Relaxed structures: In(101) on TiN(110) (rock salt structure)

The metal film is strained to fit the substrate, and the learned potential PET-MAD placed it. DFT then relaxed the substrate's upper half and the film's two nearest planes, with the rest of the film rigid.

The strained film alone (32 In atoms), relaxed in r2SCAN+rVV10:
32
Lattice="5.9753 0 0 0 12.6754 0 0 0 28.8254" pbc="T T F"
In 1.201 0.534 15.287
In 4.186 2.117 15.341
In 1.201 3.696 15.286
In 4.196 5.297 15.277
In 1.213 6.869 15.301
In 4.209 8.456 15.282
In 1.214 10.035 15.301
In 4.197 11.613 15.277
In 2.939 0.532 17.924
In 2.939 3.701 17.924
In 5.915 5.287 17.932
In 2.913 6.871 17.941
In 2.913 10.037 17.942
In 5.915 11.618 17.932
In 5.932 2.115 17.966
In 5.877 8.453 17.956
In 4.699 0.532 20.455
In 1.711 2.116 20.455
In 4.699 3.701 20.455
In 1.711 5.285 20.455
In 4.699 6.87 20.455
In 1.711 8.454 20.455
In 4.699 10.039 20.455
In 1.711 11.623 20.455
In 0.522 0.532 23.154
In 3.509 2.117 23.154
In 0.522 3.701 23.154
In 3.509 5.285 23.154
In 0.522 6.87 23.154
In 3.509 8.454 23.154
In 0.522 10.039 23.154
In 3.509 11.623 23.154

The substrate's slab alone (36 N and 36 Ti atoms), relaxed in r2SCAN+rVV10:
72
Lattice="5.9753 0 0 0 12.6754 0 0 0 28.8254" pbc="T T F"
N 1.494 0.001 5.5
N 4.481 0.001 5.5
N 1.494 4.226 5.5
N 4.481 4.226 5.5
N 1.494 8.451 5.5
N 4.481 8.451 5.5
Ti 1.494 2.112 5.639
Ti 4.481 2.112 5.639
Ti 1.494 6.337 5.639
Ti 4.481 6.337 5.639
Ti 1.494 10.562 5.639
Ti 4.481 10.562 5.639
Ti 2.987 0 6.859
Ti 5.974 0 6.859
N 0 2.112 6.949
N 2.987 2.112 6.949
Ti 2.987 4.225 6.859
Ti 5.974 4.225 6.859
N 0 6.338 6.949
N 2.987 6.338 6.949
Ti 2.987 8.45 6.859
Ti 5.974 8.45 6.859
N 0 10.563 6.949
N 2.987 10.563 6.949
N 1.494 0 8.447
N 4.481 0 8.447
Ti 1.494 2.113 8.447
Ti 4.481 2.113 8.447
N 1.494 4.225 8.447
N 4.481 4.225 8.447
Ti 1.494 6.338 8.447
Ti 4.481 6.338 8.447
N 1.494 8.45 8.447
N 4.481 8.45 8.447
Ti 1.494 10.563 8.447
Ti 4.481 10.563 8.447
N 0 2.112 9.947
N 2.988 2.112 9.947
N 0 6.338 9.947
N 2.988 6.338 9.947
N 0 10.563 9.947
N 2.988 10.563 9.947
Ti 0 0 9.973
Ti 2.988 0 9.973
Ti 0 4.225 9.973
Ti 2.988 4.225 9.973
Ti 0 8.45 9.973
Ti 2.988 8.45 9.973
N 1.494 -0.001 11.46
N 4.481 -0.001 11.46
Ti 1.494 2.112 11.542
Ti 4.481 2.112 11.542
N 1.494 4.224 11.46
N 4.481 4.224 11.46
Ti 1.494 6.337 11.542
Ti 4.481 6.337 11.542
N 1.494 8.45 11.46
N 4.481 8.45 11.46
Ti 1.494 10.562 11.542
Ti 4.481 10.562 11.542
Ti 0 -0.001 12.769
Ti 2.987 -0.001 12.769
Ti 0 4.224 12.769
Ti 2.987 4.224 12.769
Ti 0 8.45 12.769
Ti 2.987 8.45 12.769
N 0 2.112 12.899
N 2.987 2.112 12.899
N 0 6.337 12.899
N 2.987 6.337 12.899
N 0 10.562 12.899
N 2.987 10.562 12.899

The strained film alone (32 In atoms), relaxed in r2SCAN+rVV10:
32
Lattice="5.9753 0 0 0 12.6754 0 0 0 28.8254" pbc="T T F"
In 1.018 0.523 15.238
In 4.006 2.107 15.238
In 1.018 3.692 15.238
In 4.006 5.276 15.238
In 1.018 6.861 15.238
In 4.006 8.445 15.238
In 1.018 10.03 15.238
In 4.006 11.614 15.238
In 2.786 0.524 17.866
In 5.773 2.109 17.866
In 2.786 3.693 17.866
In 5.773 5.278 17.866
In 2.786 6.862 17.866
In 5.773 8.446 17.866
In 2.786 10.031 17.866
In 5.773 11.615 17.866
In 4.577 0.526 20.369
In 1.59 2.11 20.369
In 4.577 3.694 20.369
In 1.59 5.279 20.369
In 4.577 6.863 20.369
In 1.59 8.448 20.369
In 4.577 10.032 20.369
In 1.59 11.617 20.369
In 0.4 0.526 23.068
In 3.388 2.11 23.068
In 0.4 3.694 23.068
In 3.388 5.279 23.068
In 0.4 6.863 23.068
In 3.388 8.448 23.068
In 0.4 10.032 23.068
In 3.388 11.617 23.068
